Relaxed structures: GaSb/In0.6875Ga0.3125As0.9375Sb0.0625 on GaSb(001)

Each layer is strained to the substrate's lattice, and an alloy is one quasirandom cell.

Bulk In0.6875Ga0.3125As0.9375Sb0.0625, strained in its (001) plane (15 As, 5 Ga, 11 In and 1 Sb atoms), relaxed in r2SCAN+rVV10:
32
Lattice="8.6394 0 0 0 8.6394 0 0 0 11.6872" pbc="T T T"
In 0.076 8.624 0.577
Ga 4.258 8.627 0.559
In 4.333 4.339 0.651
In 8.623 4.341 0.656
As 2.266 0.005 2.043
Sb 6.389 8.627 2.083
As 2.148 4.316 2.161
As 6.489 4.32 2.195
In 2.157 6.515 3.636
In 2.159 2.125 3.651
In 6.489 2.202 3.749
In 6.49 6.426 3.736
As 4.298 2.173 5.199
As 4.307 6.464 5.162
As 0.013 6.575 5.226
As 0.026 2.062 5.26
In 4.323 4.338 6.684
In 8.634 4.337 6.682
In 4.337 8.619 6.656
Ga 8.627 8.618 6.658
As 2.065 8.543 8.038
As 6.573 8.638 8.113
As 6.466 4.318 8.225
As 2.168 4.422 8.152
In 2.155 2.139 9.467
Ga 6.479 2.124 9.499
Ga 2.148 6.505 9.465
Ga 6.482 6.513 9.489
As 8.55 2.179 10.845
As 0.01 6.466 10.77
As 4.298 6.574 10.818
As 4.397 2.072 10.892

A superlattice of the two layers (22 As, 30 Ga, 18 In and 26 Sb atoms), relaxed in r2SCAN:
96
Lattice="8.6394 0 0 0 8.6394 0 0 0 35.8652" pbc="T T T"
Ga 0.012 0.003 0.785
Ga 4.315 0.003 0.818
Ga 0.041 4.316 0.794
Ga 4.289 4.315 0.844
Sb 2.155 0.002 2.327
Sb 6.491 0 2.307
Sb 6.496 4.317 2.296
Sb 2.152 4.313 2.366
Ga 6.489 2.161 3.822
Ga 2.157 6.488 3.849
Ga 6.489 6.475 3.82
Ga 2.157 2.147 3.857
Sb 4.329 6.481 5.35
Sb 4.33 2.157 5.353
Sb 8.634 2.156 5.361
Sb 8.635 6.481 5.358
Ga 4.322 4.319 6.869
Ga 8.637 4.319 6.871
Ga 4.324 8.638 6.875
Ga 8.635 8.638 6.875
Sb 2.158 4.318 8.386
Sb 6.48 4.318 8.389
Sb 2.156 8.638 8.39
Sb 6.482 8.638 8.392
Ga 2.151 2.161 9.909
Ga 6.483 2.158 9.905
Ga 2.151 6.476 9.909
Ga 6.483 6.478 9.904
Sb 4.321 2.156 11.412
Sb 8.632 2.164 11.438
Sb 4.321 6.482 11.41
Sb 8.632 6.473 11.436
Ga 4.33 4.32 12.916
Ga 4.317 8.637 12.931
Ga 8.621 4.32 12.973
Ga 8.636 8.637 12.951
Sb 2.184 4.321 14.429
Sb 6.445 4.32 14.493
Sb 2.166 8.635 14.456
Sb 6.466 8.636 14.461
Ga 2.184 2.175 15.949
Ga 6.443 2.141 16.003
Ga 2.183 6.461 15.962
Ga 6.444 6.495 16.01
Sb 0.017 2.188 17.422
Sb 0.015 6.45 17.438
Sb 4.285 2.112 17.54
Sb 4.288 6.524 17.552
In 0.111 0.006 19.103
Ga 4.2 0.004 19.107
In 0.001 4.312 19.212
In 4.31 4.312 19.27
As 2.251 0.004 20.626
Sb 6.386 0.017 20.569
As 6.504 4.299 20.745
As 2.129 4.313 20.76
In 2.153 2.121 22.228
In 6.496 6.448 22.234
In 2.15 6.516 22.211
In 6.494 2.186 22.299
As 4.305 2.171 23.744
As 4.327 6.469 23.687
As 0.018 2.058 23.813
As 8.634 6.583 23.761
In 4.333 4.345 25.213
In 8.627 4.343 25.209
In 4.343 8.616 25.189
Ga 8.623 8.617 25.194
As 6.577 0 26.637
As 2.064 8.544 26.555
As 2.168 4.426 26.667
As 6.47 4.32 26.753
In 2.154 2.14 27.98
Ga 6.49 2.123 28.015
Ga 2.145 6.51 27.975
Ga 6.489 6.518 28
As 0.011 6.474 29.282
As 4.303 6.585 29.304
As 4.405 2.067 29.387
As 8.553 2.177 29.366
Ga 4.265 8.625 30.74
In 4.341 4.349 30.792
In 8.621 4.35 30.846
In 0.073 8.622 30.788
As 2.28 0.002 32.223
As 2.177 4.322 32.299
Sb 6.38 8.613 32.29
As 6.466 4.341 32.352
In 2.197 2.146 33.787
In 2.197 6.496 33.789
In 6.463 2.229 33.895
In 6.462 6.406 33.944
As 0.036 2.16 35.336
As 4.299 2.175 35.394
As 0.047 6.477 35.353
As 4.287 6.464 35.413
